Relaxed structures from a DFT study of an O vacancy near the interface of amorphous Al2O3 on amorphous InGaZn4O7

They can include metastable forms and reference structures, such as a clean host or a free molecule. Learned potentials proposed many of the starting structures, and made any amorphous part.

A reaction's end (Al52Ga11HIn11O154Zn44, charge +1), relaxed in r2SCAN:
273
Lattice="11 0 0 0 11 0 0 0 25.5228" pbc="T T T"
O 2.179 0.329 -0.002
Al 3.625 1.354 0.062
Zn 3.574 4.399 0.058
Zn 0.556 1.336 0.208
O 5.533 3.914 0.178
O 8.557 7.741 0.166
Al 10.679 4.577 0.365
Zn 2.236 6.979 0.408
Zn 10.509 7.903 0.447
Zn 5.09 8.636 0.39
Ga 6.648 0.494 0.524
O 7.001 9.723 0.583
In 7.556 5.804 0.667
O 3.212 8.847 0.803
Zn 8.621 2.299 1.428
O 2.992 5.598 1.448
O 6.013 7.189 1.428
O 3.961 1.872 1.718
O 10.425 1.552 1.832
O 6.88 1.361 2.128
O 7.763 3.977 2.067
O 0.885 7.598 2.085
In 7.749 8.441 2.118
O 10.849 4.467 2.155
In 5.708 3.189 2.278
Zn 4.466 6.512 2.385
Zn 1.355 5.69 2.587
O 8.703 6.595 2.565
Zn 2.373 8.892 2.644
Zn 10.73 10.883 2.779
O 9.55 9.354 2.933
O 1.682 10.675 3.042
Ga 3.061 0.947 3.066
Zn 0.334 2.762 3.171
O 4.874 4.868 3.322
Zn 10.484 7.67 3.51
In 8.948 4.809 3.637
O 3.81 7.902 3.624
O 6.962 9.579 3.646
O 2.16 2.421 3.816
O 4.412 10.97 3.832
Zn 6.319 0.612 3.852
O 5.486 2.501 4.389
O 1.959 5.457 4.446
Zn 5.278 8.95 4.441
Ga 8.663 10.011 4.582
O 10.194 3.348 4.709
In 3.433 3.836 4.66
O 10.299 0.155 4.773
Zn 5.744 5.745 4.825
O 0.939 8.368 4.823
O 9.964 6.297 5.032
Zn 2.617 7.29 5.067
Zn 1.046 10.319 5.18
O 7.689 0.434 5.342
O 7.571 5.01 5.276
O 6.357 7.377 5.557
Zn 4.331 0.515 5.712
In 0.379 4.817 5.734
O 8.929 8.632 5.777
Zn 9.44 1.575 5.877
Ga 8.133 6.863 5.899
O 4.653 4.654 6.09
O 2.467 0.231 6.167
In 6.462 3.239 6.165
O 5.111 9.756 6.214
O 1.828 3.581 6.641
In 10.763 7.944 6.564
O 3.28 7.738 6.818
Zn 6.701 10.771 6.907
Zn 1.535 1.647 6.978
O 5.443 1.446 7.055
O 8.203 2.447 7.131
Zn 5.362 8.137 7.228
O 0.588 6.164 7.419
O 0.781 9.492 7.433
Zn 2.826 9.601 7.4
O 10.72 1.478 7.561
O 8.745 6.88 7.722
Zn 4.688 5.097 7.969
O 6.252 4.014 8.215
Zn 2.364 6.802 8.196
O 6.847 9.611 8.443
Zn 9.702 2.852 8.489
Ga 1.964 3.835 8.498
O 5.593 6.75 8.522
Zn 4.235 1.181 8.555
Zn 0.048 10.834 8.586
Zn 6.953 2.267 8.727
O 2.558 2.112 8.829
Zn 7.299 5.64 8.772
Zn 10.251 5.72 8.886
O 3.868 10.294 8.914
O 3.104 5.136 9.089
In 8.414 8.466 9.205
O 8.792 4.472 9.253
O 0.397 4.002 9.421
O 9.583 10.117 9.734
O 2.292 7.787 9.8
O 5.679 1.348 9.929
Zn 5.738 10.211 10.026
O 8.565 2.025 10.056
O 1.183 10.982 10.197
O 10.341 7.093 10.265
O 7.537 7.039 10.428
Zn 5.559 7.232 10.396
In 2.869 9.618 10.672
Ga 8.592 0.352 10.796
In 2.121 1.722 10.915
Ga 8.346 3.711 10.936
Ga 1.002 7.299 10.969
Zn 3.501 5.083 11.113
O 4.787 8.847 11.218
O 7.21 10.342 11.334
Ga 5.387 2.443 11.381
O 3.676 3.154 11.381
O 6.581 3.855 11.364
Zn 0.338 4.399 11.379
Zn 10.902 10.094 11.418
Zn 8.896 6.791 11.827
O 3.293 0.293 11.919
O 9.506 4.819 11.864
O 1.686 5.792 11.943
O 4.905 6.13 11.912
O 1.155 8.784 12.049
O 9.752 0.383 12.235
O 0.728 2.672 12.168
O 9.276 8.418 12.847
Zn 4.821 7.854 12.917
O 5.651 1.39 12.996
Zn 6.091 4.958 13.028
Zn 7.72 9.504 12.958
O 8.429 2.575 13.064
Ga 10.226 1.952 13.162
Al 4.061 0.567 13.441
O 7.757 6.01 13.655
Al 1.993 6.095 13.744
Zn 10.968 8.53 13.699
Zn 8.998 4.601 13.784
Ga 7.166 1.681 14.04
O 3.169 7.442 13.971
Zn 1.67 2.678 14.097
Zn 4.51 3.482 14.099
O 6.377 8.402 14.101
O 3.396 1.865 14.346
O 2.643 4.521 14.285
O 0.427 6.724 14.31
O 0.342 1.197 14.368
O 10.478 3.671 14.398
O 4.201 10.017 14.371
O 7.238 10.773 14.574
O 1.244 9.588 14.816
Al 7.572 7.272 14.919
Al 2.86 8.901 14.955
H 4.158 6.393 15.207
Al 5.779 9.822 15.252
Al 0.382 10.962 15.545
O 7.802 1.858 15.835
O 8.975 7.791 15.888
O 4.272 5.789 15.967
O 9.71 10.395 15.964
Al 8.138 0.153 16.103
Al 10.749 3.788 16.099
Al 0.292 6.71 16.084
O 1.47 3.243 16.249
O 4.75 3.408 16.19
Al 2.805 4.48 16.162
Al 5.905 4.856 16.245
O 6.64 6.478 16.176
O 1.877 6.038 16.336
O 5.372 0.244 16.537
O 10.172 5.438 16.6
O 3.179 8.435 16.616
O 6.378 8.988 16.694
O 7.482 4.25 16.921
O 0.919 0.522 17.046
Al 9.719 8.925 16.986
Al 4.885 1.868 17.096
O 0.339 8.212 17.088
O 9.857 2.908 17.264
Al 1.621 1.986 17.527
Al 7.991 2.593 17.529
Al 3.376 6.493 17.493
Al 8.671 5.401 17.59
Al 6.391 7.497 17.768
O 7.723 10.989 17.809
O 3.317 1.577 17.901
O 3.161 4.676 17.945
Al 1.92 8.711 17.866
Al 6.047 10.284 18.004
O 6.208 2.42 18.204
O 5.028 6.474 18.356
O 7.776 6.62 18.519
O 2.442 7.282 18.719
O 9.493 9.443 18.678
O 1.116 2.935 18.924
O 2.239 10.096 18.866
O 5.86 8.813 19.045
O 8.798 1.915 19.097
Al 10.221 3.076 19.129
O 9.19 4.595 19.131
O 5.109 0.198 19.343
Al 8.947 0.15 19.276
Al 3.344 0.421 19.276
Al 2.539 4.179 19.514
Al 5.765 3.105 19.753
O 3.958 3.077 20.118
O 6.466 4.712 20.055
O 1.147 5.299 20.072
Al 5.191 5.941 20.056
Al 10.004 8.534 20.083
Al 8.169 5.646 20.17
O 0.729 8.44 20.173
O 10.679 0.27 20.278
Al 1.999 6.988 20.389
O 9.305 7.03 20.46
Al 1.196 10.173 20.45
O 3.581 5.569 20.634
Al 5 8.658 20.591
O 7.76 10.798 20.582
O 2.453 0.466 20.817
Al 6.122 0.359 20.912
O 10.55 3.033 20.955
O 3.285 8.354 21.028
O 5.935 2.088 21.18
O 5.845 7.171 21.167
Al 0.581 4.372 21.44
Al 10.752 1.436 21.699
O 9.538 9.203 21.67
O 5.286 9.996 21.67
Al 4.268 2.631 21.874
O 2.2 3.764 22.05
O 8.384 5.56 22.031
O 1.832 6.631 22.167
Al 9.034 7.309 22.201
Al 8.41 10.483 22.255
O 0.954 10.094 22.381
O 9.236 1.133 22.54
Al 3.293 5.334 22.524
Al 2.356 0.333 22.614
O 3.977 1.147 22.793
O 4.722 4.09 22.822
Al 2.978 8.074 22.794
O 6.835 0.326 22.998
O 1.072 1.631 22.965
O 10.79 4.815 22.977
O 7.627 7.961 22.991
Al 5.978 7.224 23.082
O 4.218 6.826 23.165
O 10.443 7.497 23.287
O 7.556 3.386 23.399
Al 8.958 4.588 23.353
Al 10.622 9.318 23.396
Al 5.066 10.564 23.409
O 3.257 9.851 23.517
Al 7.897 1.668 23.562
Al 0.82 6.353 23.687
Al 1.655 3.272 23.796
O 8.966 9.95 23.919
Al 6.047 4.226 24.006
O 2.284 5.089 24.103
O 5.75 8.866 24.1
O 6.552 5.888 24.197
O 1.94 7.864 24.255
Al 7.698 8.886 24.563
O 3.042 2.742 24.766
Al 2.122 9.576 25.041
O 5.051 0.411 25.103
O 0.407 3.167 25.127
O 9.073 4.727 25.136
O 0.299 9.542 25.108
O 8.012 1.477 25.285
O 0.337 6.144 25.446

A reaction's end (Al52Ga11HIn11O154Zn44, charge +1), relaxed in r2SCAN:
273
Lattice="11 0 0 0 11 0 0 0 25.5228" pbc="T T T"
O 2.204 0.328 0.005
Al 3.646 1.36 0.043
Zn 3.589 4.392 0.061
Zn 0.571 1.328 0.198
O 5.538 3.898 0.181
O 8.579 7.759 0.192
Zn 2.295 6.949 0.343
Al 10.707 4.582 0.359
Zn 10.538 7.905 0.442
Zn 5.106 8.646 0.388
Ga 6.666 0.51 0.527
O 7.027 9.74 0.597
In 7.579 5.825 0.674
O 3.221 8.836 0.792
Zn 8.621 2.336 1.422
O 6.016 7.206 1.446
O 3.001 5.603 1.45
O 3.96 1.894 1.702
O 10.422 1.568 1.823
O 6.882 1.378 2.135
O 7.755 4.002 2.076
O 10.857 4.48 2.148
O 0.852 7.616 2.106
In 7.738 8.456 2.142
In 5.702 3.206 2.285
Zn 4.464 6.529 2.395
Zn 1.351 5.718 2.569
O 8.698 6.608 2.589
Zn 2.348 8.896 2.602
Zn 10.652 10.904 2.77
Ga 3.035 0.97 3.022
O 9.518 9.357 2.996
O 1.645 10.69 3.011
Zn 0.316 2.79 3.167
O 4.862 4.885 3.338
Zn 10.462 7.667 3.532
O 3.77 7.918 3.622
In 8.908 4.831 3.668
O 6.933 9.587 3.68
O 2.146 2.434 3.8
O 4.377 10.998 3.811
Zn 6.3 0.632 3.854
O 5.477 2.513 4.393
O 1.93 5.48 4.445
Zn 5.216 8.994 4.424
Ga 8.629 10.008 4.642
O 10.167 3.375 4.705
In 3.404 3.856 4.664
O 10.26 0.169 4.792
Zn 5.724 5.766 4.845
O 0.908 8.405 4.861
Zn 1.06 10.364 5.035
O 9.912 6.337 5.082
Zn 2.59 7.311 5.079
O 7.538 5.022 5.312
O 7.646 0.441 5.379
O 6.335 7.399 5.588
Zn 4.243 0.574 5.68
In 0.349 4.839 5.731
Zn 9.393 1.577 5.919
O 8.884 8.662 5.895
Ga 8.1 6.865 5.98
O 4.629 4.665 6.1
O 2.384 0.222 6.152
In 6.426 3.249 6.196
O 4.965 9.78 6.195
O 1.79 3.571 6.622
In 10.747 8.005 6.606
O 3.258 7.691 6.844
Zn 6.571 10.816 6.89
O 5.354 1.481 7.034
Zn 1.479 1.637 7.003
O 8.175 2.485 7.169
Zn 5.323 8.149 7.204
O 0.514 6.167 7.416
Zn 2.86 9.612 7.36
O 10.665 1.433 7.578
O 0.872 9.319 7.677
O 8.596 6.858 7.838
Zn 4.65 5.158 7.965
O 6.207 4.055 8.242
Zn 2.223 6.838 8.209
O 6.601 9.625 8.401
Ga 1.963 3.836 8.476
Zn 4.236 1.23 8.59
Zn 9.703 2.825 8.564
O 5.566 6.805 8.583
Zn 0.003 10.772 8.562
O 2.524 2.102 8.814
Zn 6.986 2.377 8.822
Zn 7.27 5.586 8.895
Zn 10.202 5.678 8.89
O 3.785 10.352 8.935
O 3.062 5.151 9.08
In 8.056 8.483 9.245
O 0.392 3.955 9.405
O 8.792 4.415 9.411
O 9.466 10.012 9.611
O 2.618 7.672 9.907
O 5.694 1.39 9.975
O 8.554 1.978 10.091
Zn 4.689 7.402 10.15
Zn 5.611 10.274 10.087
O 10.683 7.041 10.178
O 1.04 10.997 10.225
O 7.584 6.898 10.564
Ga 8.524 0.272 10.724
In 2.74 9.722 10.682
In 2.05 1.734 10.892
Ga 1.263 7.199 11.067
Ga 8.444 3.622 11.175
Zn 3.431 5.019 11.229
O 7.237 10.094 11.198
O 3.639 3.151 11.341
O 4.661 8.97 11.277
Zn 10.72 9.858 11.279
Ga 5.373 2.5 11.425
O 6.611 3.924 11.35
Zn 0.359 4.392 11.352
Zn 9.273 6.965 11.548
O 4.784 6.248 11.796
O 3.267 0.359 11.884
O 9.584 5.004 11.882
Zn 6.62 5.81 11.909
O 1.181 8.79 11.971
O 0.626 2.632 12.115
O 1.712 5.703 12.091
O 9.663 0.226 12.175
O 9.402 8.505 12.682
O 8.536 2.65 12.881
Ga 10.158 1.79 13.012
Zn 4.735 7.908 12.954
Zn 7.798 9.588 13.007
O 5.427 1.706 13.123
Al 3.985 0.569 13.446
Zn 0.056 8.638 13.67
Zn 9.805 5.398 13.777
O 7.845 6.063 13.791
O 3.018 7.541 13.863
Al 2.054 6.052 14.022
Zn 1.509 2.751 14.135
H 7.431 5.226 14.145
O 6.341 8.328 14.068
Zn 4.368 3.124 14.152
O 2.852 4.42 14.223
O 0.264 6.743 14.232
Ga 7.282 2.961 14.311
O 4.236 10.006 14.332
O 0.126 1.293 14.419
O 3.078 1.64 14.436
O 10.72 3.915 14.448
O 7.277 10.606 14.599
O 1.279 9.674 14.787
Al 2.883 8.93 14.938
Al 7.493 7.409 15.089
Al 5.813 9.808 15.234
Al 0.405 0.036 15.54
O 7.927 1.93 15.819
O 9.029 7.853 15.851
Al 8.183 0.216 15.952
O 4.37 5.701 16.032
O 1.843 5.99 15.956
O 9.766 10.432 15.952
O 4.788 3.276 16.128
Al 2.974 4.476 16.134
Al 0.243 6.755 16.055
Al 10.857 3.87 16.165
O 1.565 3.28 16.286
Al 5.899 4.823 16.326
O 6.788 6.39 16.292
O 5.388 0.163 16.544
O 3.204 8.409 16.584
O 10.177 5.5 16.672
O 6.396 8.875 16.666
O 0.96 0.557 17.044
O 0.374 8.234 17.048
Al 9.754 8.987 16.97
Al 4.932 1.783 17.107
O 7.464 4.202 17.078
O 9.924 2.974 17.288
Al 3.557 6.509 17.437
Al 1.689 2.005 17.526
Al 8.051 2.548 17.546
Al 8.672 5.368 17.653
O 7.786 10.98 17.713
Al 6.466 7.467 17.842
Al 1.958 8.675 17.84
O 3.367 1.557 17.923
O 3.12 4.727 17.931
Al 6.132 10.241 17.966
O 6.232 2.348 18.221
O 5.084 6.51 18.449
O 7.837 6.61 18.609
O 2.457 7.209 18.631
O 9.523 9.418 18.683
O 2.268 10.061 18.838
O 1.169 2.922 18.946
O 8.863 1.886 19.082
Al 10.271 3.072 19.136
O 5.997 8.815 19.069
Al 8.984 0.126 19.24
O 9.234 4.578 19.192
O 5.144 0.138 19.318
Al 3.383 0.368 19.253
Al 2.553 4.178 19.495
Al 5.795 3.091 19.744
O 3.993 3.105 20.115
O 6.499 4.688 20.089
O 1.173 5.292 20.068
Al 5.23 5.92 20.117
O 0.775 8.419 20.142
Al 10.046 8.503 20.087
Al 8.218 5.631 20.216
O 10.72 0.25 20.274
Al 2.054 6.962 20.343
Al 1.23 10.154 20.427
O 9.39 6.992 20.51
O 3.6 5.58 20.647
Al 5.068 8.647 20.581
O 7.797 10.802 20.562
O 2.5 0.429 20.799
Al 6.147 0.341 20.865
O 10.587 3.022 20.964
O 3.34 8.339 20.983
O 5.951 2.062 21.167
O 5.892 7.165 21.2
Al 0.604 4.374 21.436
Al 10.782 1.421 21.688
O 9.562 9.194 21.666
O 5.33 9.989 21.666
Al 4.3 2.631 21.863
O 2.217 3.77 22.06
O 8.384 5.568 22.072
O 1.854 6.643 22.148
Al 9.059 7.312 22.225
Al 8.438 10.486 22.243
O 0.992 10.07 22.37
O 9.265 1.132 22.536
Al 3.312 5.339 22.524
Al 2.391 0.322 22.593
O 4.002 1.151 22.79
O 4.748 4.092 22.821
Al 2.997 8.079 22.758
O 6.871 0.318 23.011
O 1.104 1.612 22.955
O 10.811 4.822 22.975
O 7.655 7.96 23.021
Al 6.001 7.231 23.103
O 4.236 6.838 23.168
O 10.462 7.504 23.311
O 7.579 3.382 23.412
Al 8.983 4.582 23.365
Al 10.65 9.322 23.392
Al 5.103 10.571 23.399
O 3.29 9.852 23.503
Al 7.927 1.662 23.564
Al 0.841 6.361 23.671
Al 1.672 3.266 23.784
O 8.998 9.956 23.916
Al 6.066 4.224 24.014
O 2.307 5.103 24.106
O 5.778 8.875 24.112
O 6.554 5.891 24.229
O 1.959 7.877 24.232
Al 7.728 8.903 24.576
O 3.056 2.746 24.755
Al 2.147 9.579 25.023
O 5.074 0.417 25.101
O 0.423 3.163 25.117
O 9.095 4.733 25.148
O 0.325 9.554 25.108
O 8.038 1.484 25.292
O 0.372 6.148 25.443

A reaction's end (Al52Ga11HIn11O154Zn44, charge +1), relaxed in r2SCAN:
273
Lattice="11 0 0 0 11 0 0 0 25.5228" pbc="T T T"
O 2.189 0.326 0.028
Al 3.631 1.356 0.068
Zn 3.585 4.402 0.053
Zn 0.563 1.327 0.228
O 5.54 3.909 0.172
O 8.569 7.753 0.171
Al 10.696 4.577 0.362
Zn 2.25 6.981 0.398
Zn 10.524 7.907 0.429
Zn 5.098 8.637 0.392
Ga 6.651 0.502 0.522
O 7.011 9.732 0.59
In 7.567 5.811 0.667
O 3.217 8.846 0.8
Zn 8.626 2.303 1.428
O 3.001 5.602 1.446
O 6.021 7.195 1.433
O 3.97 1.877 1.723
O 10.426 1.553 1.848
O 6.882 1.365 2.13
O 7.769 3.982 2.07
O 0.884 7.606 2.083
In 7.755 8.449 2.129
O 10.863 4.471 2.151
In 5.712 3.196 2.284
Zn 4.472 6.518 2.389
Zn 1.364 5.698 2.589
O 8.711 6.599 2.566
Zn 2.371 8.899 2.644
Zn 10.722 10.894 2.818
O 9.546 9.357 2.973
Ga 3.06 0.952 3.066
O 1.68 10.68 3.059
Zn 0.339 2.776 3.177
O 4.881 4.875 3.331
Zn 10.492 7.672 3.516
In 8.951 4.818 3.644
O 3.806 7.904 3.629
O 6.959 9.571 3.668
O 2.165 2.429 3.818
O 4.414 10.977 3.832
Zn 6.325 0.611 3.854
O 5.482 2.503 4.402
O 1.956 5.461 4.454
Zn 5.263 8.961 4.456
Ga 8.656 10.002 4.623
O 10.204 3.366 4.715
In 3.436 3.843 4.667
O 10.291 0.157 4.809
Zn 5.74 5.762 4.839
O 0.944 8.377 4.832
O 9.962 6.312 5.048
Zn 2.621 7.293 5.082
Zn 1.05 10.328 5.209
O 7.566 5.02 5.275
O 7.672 0.426 5.367
O 6.357 7.388 5.587
Zn 4.324 0.552 5.702
In 0.383 4.824 5.755
O 8.924 8.641 5.845
Zn 9.433 1.575 5.909
Ga 8.133 6.856 5.923
O 4.647 4.669 6.101
O 2.468 0.26 6.186
In 6.456 3.251 6.178
O 5.047 9.761 6.226
In 10.783 7.953 6.58
O 1.839 3.585 6.67
O 3.273 7.718 6.841
Zn 6.65 10.782 6.917
Zn 1.523 1.659 7.006
O 5.425 1.459 7.072
O 8.202 2.476 7.132
Zn 5.359 8.14 7.251
O 0.581 6.168 7.436
O 0.808 9.501 7.446
Zn 2.868 9.609 7.394
O 10.714 1.49 7.588
O 8.712 6.845 7.749
Zn 4.67 5.114 7.983
O 6.237 4.029 8.218
Zn 2.354 6.797 8.23
O 6.757 9.6 8.44
Zn 9.686 2.866 8.521
Ga 1.97 3.838 8.527
Zn 4.227 1.186 8.575
O 5.579 6.752 8.559
Zn 0.05 10.836 8.602
Zn 6.956 2.316 8.764
Zn 7.286 5.613 8.843
O 2.568 2.128 8.91
Zn 10.226 5.713 8.916
O 3.864 10.3 8.946
O 3.113 5.121 9.148
In 8.347 8.474 9.137
O 8.779 4.46 9.344
O 0.386 4.007 9.414
O 9.511 10.121 9.668
O 2.371 7.726 9.864
O 5.653 1.403 9.964
O 8.536 2.022 10.037
Zn 5.689 10.221 10.067
O 10.409 7.142 10.229
O 1.172 10.966 10.225
O 7.508 7.067 10.442
Zn 5.505 7.284 10.407
In 2.845 9.614 10.7
Ga 8.543 0.356 10.79
In 2.116 1.698 10.972
Ga 1.054 7.266 11.02
Ga 8.396 3.649 11.075
Zn 3.447 5.116 11.208
O 4.755 8.84 11.273
Zn 10.79 9.983 11.34
Ga 5.363 2.481 11.405
O 6.576 3.896 11.354
Zn 0.366 4.388 11.36
O 7.143 10.391 11.358
O 3.665 3.197 11.588
Zn 8.98 6.942 11.718
O 9.558 4.924 11.832
O 3.417 0.319 11.889
O 1.664 5.769 12.021
O 4.921 6.126 11.981
O 1.163 8.809 12.02
O 9.771 0.385 12.148
O 0.693 2.655 12.167
Zn 6.484 5.309 12.712
O 9.346 8.616 12.666
O 8.408 2.565 12.831
Zn 4.729 7.851 12.998
Zn 7.723 9.599 13.01
Ga 10.14 1.938 13.103
O 5.514 1.732 13.214
Al 4.038 0.523 13.494
Zn 10.989 8.625 13.648
O 7.933 6.169 13.654
Zn 9.626 5.251 13.765
Al 1.91 6.097 13.931
O 2.98 7.521 13.855
Ga 7.098 2.428 14.122
Zn 1.497 2.655 14.134
Zn 4.176 3.207 14.084
H 6.498 4.01 14.147
O 0.121 6.678 14.128
O 6.349 8.338 14.12
O 2.655 4.44 14.212
O 0.141 1.206 14.409
O 3.104 1.608 14.439
O 10.451 3.685 14.38
O 4.22 9.963 14.377
O 7.199 10.694 14.582
O 1.23 9.593 14.848
Al 7.56 7.299 14.983
Al 2.849 8.877 14.959
Al 5.817 9.766 15.263
Al 0.353 10.972 15.559
O 7.817 1.924 15.764
O 9.11 7.735 15.847
O 5.005 3.198 15.935
O 1.673 6.072 15.887
Al 8.129 0.206 15.968
O 4.261 5.632 16.001
Al 0.014 6.779 15.966
O 9.688 10.384 15.954
Al 10.684 3.747 16.094
Al 2.701 4.612 16.092
O 1.429 3.279 16.231
O 6.704 6.412 16.215
Al 5.835 4.831 16.339
O 5.349 0.137 16.559
O 10.091 5.391 16.579
O 3.197 8.349 16.604
O 6.527 8.938 16.704
O 0.892 0.555 17.048
Al 4.906 1.796 17.031
O 7.413 4.199 17.047
Al 9.707 8.953 16.994
O 0.314 8.193 17.081
O 9.819 2.864 17.281
Al 3.556 6.52 17.433
Al 1.635 2.009 17.491
Al 7.95 2.517 17.556
Al 8.633 5.334 17.624
O 7.748 0.109 17.734
Al 6.457 7.473 17.799
O 3.331 1.579 17.857
O 3.011 4.728 17.869
Al 1.909 8.628 17.852
Al 6.112 10.27 17.997
O 6.155 2.368 18.204
O 5.1 6.437 18.388
O 7.827 6.61 18.552
O 2.472 7.192 18.653
O 9.434 9.439 18.678
O 2.253 10.055 18.799
O 1.113 2.927 18.904
O 5.896 8.796 19.034
Al 10.215 3.059 19.136
Al 3.355 0.382 19.208
O 8.767 1.936 19.16
O 9.232 4.593 19.162
O 5.114 0.153 19.331
Al 8.944 0.169 19.265
Al 2.5 4.174 19.451
Al 5.752 3.099 19.74
O 3.945 3.125 20.075
O 6.489 4.692 20.074
O 1.158 5.281 20.079
Al 5.221 5.925 20.099
O 0.742 8.426 20.089
Al 10.008 8.526 20.069
O 10.682 0.259 20.244
Al 8.207 5.633 20.194
Al 2.045 6.953 20.353
Al 1.208 10.159 20.391
O 9.336 7.019 20.482
O 3.59 5.596 20.634
Al 5.018 8.659 20.579
O 7.745 10.791 20.561
O 2.465 0.446 20.758
Al 6.105 0.362 20.901
O 10.579 3.013 20.956
O 3.295 8.352 20.991
O 5.891 2.085 21.164
O 5.867 7.179 21.176
Al 0.606 4.349 21.444
Al 10.761 1.411 21.685
O 9.548 9.205 21.657
O 5.291 9.989 21.671
Al 4.217 2.657 21.847
O 2.234 3.739 22.056
O 8.396 5.56 22.05
O 1.839 6.639 22.15
Al 9.044 7.309 22.211
Al 8.404 10.478 22.237
O 0.967 10.076 22.33
O 9.238 1.123 22.52
Al 3.307 5.345 22.522
Al 2.365 0.321 22.564
O 3.964 1.155 22.764
O 4.732 4.101 22.808
Al 2.975 8.082 22.768
O 1.083 1.609 22.947
O 6.837 0.331 22.987
O 10.812 4.802 22.975
O 7.638 7.965 22.999
Al 5.985 7.236 23.09
O 4.223 6.844 23.155
O 10.454 7.501 23.288
O 7.569 3.382 23.398
Al 8.977 4.576 23.357
Al 10.631 9.325 23.373
Al 5.069 10.573 23.402
O 3.257 9.858 23.502
Al 7.909 1.662 23.556
Al 0.835 6.355 23.677
Al 1.665 3.257 23.796
O 8.972 9.955 23.905
Al 6.055 4.225 23.998
O 2.294 5.09 24.094
O 5.76 8.876 24.105
O 6.55 5.891 24.202
O 1.951 7.867 24.245
Al 7.709 8.896 24.567
O 3.051 2.741 24.768
Al 2.134 9.581 25.034
O 5.056 0.422 25.093
O 0.415 3.156 25.126
O 9.087 4.729 25.138
O 0.31 9.554 25.083
O 8.022 1.476 25.283
O 0.352 6.144 25.438
